Relaxed crystal structures

Li3GaSn2 (I41/amd), relaxed in r2SCAN:
{"group": "I4_1/amd", "origin": 2, "cell": {"a": 4.266, "c": 24.897}, "sites": [["Li", "4a", 0, 0.75, 0.125], ["Li", "8e", 0, 0.25, 0.0402], ["Ga", "4b", 0, 0.25, 0.375], ["Sn", "8e", 0, 0.25, 0.2003]]}

Li7GaSi (P3m1), relaxed in r2SCAN:
{"group": "P3m1", "cell": {"a": 4.425, "c": 8.208}, "sites": [["Li", "1a", 0, 0, 0], ["Li", "1a", 0, 0, 0.3378], ["Li", "1a", 0, 0, 0.6991], ["Ga", "1b", "1/3", "2/3", 0.2675], ["Li", "1b", "1/3", "2/3", 0.6159], ["Li", "1b", "1/3", "2/3", 0.9224], ["Si", "1c", "2/3", "1/3", 0.7969], ["Li", "1c", "2/3", "1/3", 0.47], ["Li", "1c", "2/3", "1/3", 0.1239]]}

Li6GaSi (R3m), relaxed in r2SCAN:
{"group": "R3m", "cell": {"a": 4.484, "c": 20.966}, "sites": [["Ga", "3a", 0, 0, 0.058], ["Si", "3a", 0, 0, 0.9363], ["Li", "3a", 0, 0, 0.1894], ["Li", "3a", 0, 0, 0.3093], ["Li", "3a", 0, 0, 0.431], ["Li", "3a", 0, 0, 0.5653], ["Li", "3a", 0, 0, 0.6816], ["Li", "3a", 0, 0, 0.8076]]}

Li7GaSi2 (Amm2), relaxed in r2SCAN:
{"group": "Amm2", "cell": {"a": 4.398, "b": 4.248, "c": 15.581}, "sites": [["Ga", "2a", 0, 0, 0.008], ["Li", "2b", 0.5, 0, 0.113], ["Li", "2a", 0, 0, 0.2061], ["Si", "2b", 0.5, 0, 0.3031], ["Li", "2a", 0, 0, 0.401], ["Li", "2b", 0.5, 0, 0.5002], ["Si", "2a", 0, 0, 0.6001], ["Li", "2b", 0.5, 0, 0.7077], ["Li", "2a", 0, 0, 0.8014], ["Li", "2b", 0.5, 0, 0.895]]}

Li6GaSi (Cm), relaxed in r2SCAN:
{"group": "Cm", "cell": {"a": 9.272, "b": 4.384, "c": 6.531, "beta": 112.53}, "sites": [["Ga", "2a", 0.007, 0, 0.01], ["Si", "2a", 0.2442, 0, 0.361], ["Li", "2a", 0.0018, 0, 0.4785], ["Li", "2a", 0.2562, 0, 0.9041], ["Li", "2a", 0.5128, 0, 0.259], ["Li", "2a", 0.4779, 0, 0.7393], ["Li", "2a", 0.7738, 0, 0.6252], ["Li", "2a", 0.74, 0, 0.1269]]}

Li8GaGe (R-3m), relaxed in r2SCAN:
{"group": "R-3m", "cell": {"a": 4.523, "c": 27.038}, "sites": [["Ga", "3a", 0, 0, 0], ["Ge", "3b", 0, 0, 0.5], ["Li", "6c", 0, 0, 0.1024], ["Li", "6c", 0, 0, 0.1943], ["Li", "6c", 0, 0, 0.3063], ["Li", "6c", 0, 0, 0.4019]]}

Li7GaSi2 (R-3m), relaxed in r2SCAN:
{"group": "R-3m", "cell": {"a": 4.357, "c": 53.439}, "sites": [["Li", "6c", 0, 0, 0.0263], ["Si", "6c", 0, 0, 0.0761], ["Li", "6c", 0, 0, 0.1243], ["Li", "6c", 0, 0, 0.1731], ["Li", "6c", 0, 0, 0.2254], ["Li", "6c", 0, 0, 0.273], ["Ga", "6c", 0, 0, 0.3282], ["Li", "6c", 0, 0, 0.3808], ["Li", "6c", 0, 0, 0.4275], ["Si", "6c", 0, 0, 0.478]]}

Li7GaSi2 (R3m), relaxed in r2SCAN:
{"group": "R3m", "cell": {"a": 4.335, "c": 27.084}, "sites": [["Ga", "3a", 0, 0, 0.008], ["Li", "3a", 0, 0, 0.1101], ["Si", "3a", 0, 0, 0.2073], ["Li", "3a", 0, 0, 0.3041], ["Li", "3a", 0, 0, 0.4047], ["Li", "3a", 0, 0, 0.5177], ["Li", "3a", 0, 0, 0.6099], ["Si", "3a", 0, 0, 0.7173], ["Li", "3a", 0, 0, 0.819], ["Li", "3a", 0, 0, 0.9086]]}
